Relaxed surfaces of Si2AlSe2Ga (P-3m1)

Miller indices refer to the conventional cell with roughly a = 3.8 Å, c = 22.4 Å. A slab's termination, or an adsorbate's site, needn't be the most stable one. Unless it was free, the lattice is the bulk crystal's, which may come from another functional.

A (0001) slab (2 Al, 2 Ga, 4 Se and 4 Si atoms), relaxed in r2SCAN+D4 with the first 5 atoms held:
12
Lattice="3.7991 0 0 -1.8995 3.2901 0 0 0 32.9908" pbc="T T F"
Si 0 0 13.647
Si 0 2.193 14.449
Al 0 2.193 16.877
Se 1.9 1.097 17.976
Se 0 2.193 21.33
Se 0 2.193 6.975
Al 1.9 1.097 8.074
Si 1.9 1.097 10.501
Si 0 0 11.3
Ga 0 0 22.463
Ga 0 0 24.888
Se 1.9 1.097 26.022

A (10-11) slab (8 Al, 8 Ga, 16 Se and 16 Si atoms), relaxed in r2SCAN+D4:
48
Lattice="3.7991 0 0 1.8995 22.6457 0 0 0 26.6195" pbc="T T F"
Se 3.799 17.375 6.858
Se 1.9 13.767 7.44
Si 1.9 22.466 7.458
Si 1.9 1.091 7.756
Al 1.9 18.071 8.016
Ga 3.799 12.729 8.329
Ga 3.799 10.293 8.631
Si 1.9 20.472 8.72
Al 1.9 3.114 8.949
Se 1.9 8.803 9.178
Se 3.799 4.54 9.513
Si 3.799 20.999 9.983
Si 1.9 0.704 10.205
Se 1.9 16.701 10.216
Se 3.799 13.044 10.894
Si 3.799 1.334 11.436
Al 3.799 17.47 11.474
Ga 1.9 9.426 11.624
Al 3.799 3.696 11.9
Ga 1.9 11.849 11.852
Si 3.799 19.844 12.008
Se 3.799 8.075 12.416
Se 1.9 4.687 13.051
Si 1.9 20.539 13.159
Si 3.799 0.195 13.46
Se 3.799 16.046 13.569
Se 1.9 12.658 14.204
Si 1.9 0.889 14.611
Al 1.9 17.037 14.719
Ga 3.799 8.885 14.767
Ga 3.799 11.308 14.995
Al 1.9 3.263 15.146
Si 1.9 19.4 15.183
Se 1.9 7.69 15.725
Se 3.799 4.032 16.403
Si 3.799 20.029 16.414
Si 3.799 22.38 16.636
Se 1.9 16.193 17.107
Se 3.799 11.93 17.441
Al 3.799 17.62 17.67
Si 3.799 0.262 17.9
Ga 1.9 10.441 17.988
Ga 1.9 8.005 18.291
Al 3.799 2.663 18.603
Si 3.799 19.642 18.863
Se 3.799 6.967 19.18
Si 1.9 20.913 19.161
Se 1.9 3.359 19.762

A (01-11) slab (8 Al, 8 Ga, 16 Se and 16 Si atoms), relaxed in r2SCAN+D4:
48
Lattice="3.7991 0 0 -1.8995 22.6457 0 0 0 26.6195" pbc="T T F"
Se 1.9 13.194 6.739
Si 0 0.648 7.396
Si 0 21.991 7.491
Al 0 2.944 7.876
Se 1.9 4.473 7.969
Ga 0 12.611 7.982
Se 1.9 16.969 8.578
Ga 0 10.334 8.918
Si 0 20.517 9.334
Al 0 18.02 9.435
Si 0 1.067 9.842
Se 1.9 9.023 9.815
Se 0 13.76 10.248
Si 1.9 21.411 10.37
Al 1.9 4.442 10.502
Si 1.9 2.054 10.81
Se 0 5.755 11.27
Ga 1.9 12.811 11.457
Ga 1.9 10.418 11.94
Se 0 17.42 11.952
Si 1.9 20.959 12.658
Al 1.9 18.538 12.913
Si 1.9 1.618 13.091
Se 0 9.382 13.111
Se 1.9 14.219 13.508
Si 0 21.984 13.529
Al 0 5.064 13.707
Si 0 2.643 13.962
Se 1.9 6.182 14.667
Ga 0 13.183 14.679
Ga 0 10.791 15.163
Se 1.9 17.847 15.349
Si 0 21.548 15.81
Al 0 19.16 16.117
Si 0 2.191 16.25
Se 1.9 9.842 16.372
Se 0 14.578 16.805
Si 1.9 22.535 16.777
Al 1.9 5.582 17.185
Si 1.9 3.085 17.285
Ga 1.9 13.267 17.702
Se 0 6.632 18.042
Ga 1.9 10.991 18.637
Se 0 19.129 18.65
Al 1.9 20.657 18.743
Si 1.9 1.611 19.129
Si 0 0.308 19.224
Se 0 10.408 19.88

A (10-15) slab (8 Al, 8 Ga, 16 Se and 16 Si atoms), relaxed in r2SCAN+D4:
48
Lattice="3.7991 0 0 1.8995 27.7961 0 0 0 23.9895" pbc="T T F"
Se 1.9 14.142 6.959
Si 1.9 16.611 7.418
Si 1.9 21.312 7.37
Se 1.9 2.541 7.591
Ga 3.799 4.11 7.735
Se 1.9 7.739 8.081
Al 1.9 23.499 8.266
Al 3.799 13.554 8.393
Ga 3.799 6.43 8.516
Si 3.799 17.089 8.691
Si 3.799 21.12 8.83
Se 3.799 24.816 9.183
Se 3.799 11.284 9.314
Si 3.799 19.092 9.975
Ga 1.9 2.072 10.079
Si 3.799 15.199 10.077
Se 3.799 0.51 10.215
Al 3.799 22.763 10.624
Al 1.9 11.409 10.904
Se 3.799 5.681 10.971
Ga 1.9 4.177 11.307
Si 1.9 15.154 11.372
Si 1.9 19.041 11.363
Se 1.9 9.14 11.827
Se 1.9 23.087 12.162
Si 1.9 13.185 12.626
Si 1.9 17.072 12.618
Ga 3.799 0.253 12.682
Se 3.799 26.545 13.018
Al 1.9 20.817 13.085
Al 3.799 9.463 13.365
Se 1.9 3.92 13.775
Ga 3.799 2.358 13.911
Si 3.799 17.027 13.912
Si 3.799 13.134 14.014
Se 3.799 20.942 14.676
Se 3.799 7.41 14.806
Si 3.799 11.106 15.159
Si 3.799 15.137 15.299
Ga 3.799 25.796 15.473
Al 3.799 18.673 15.596
Al 1.9 8.727 15.724
Se 1.9 24.487 15.908
Ga 1.9 0.32 16.254
Se 3.799 1.889 16.399
Si 1.9 10.914 16.619
Si 1.9 15.615 16.572
Se 1.9 18.084 17.03
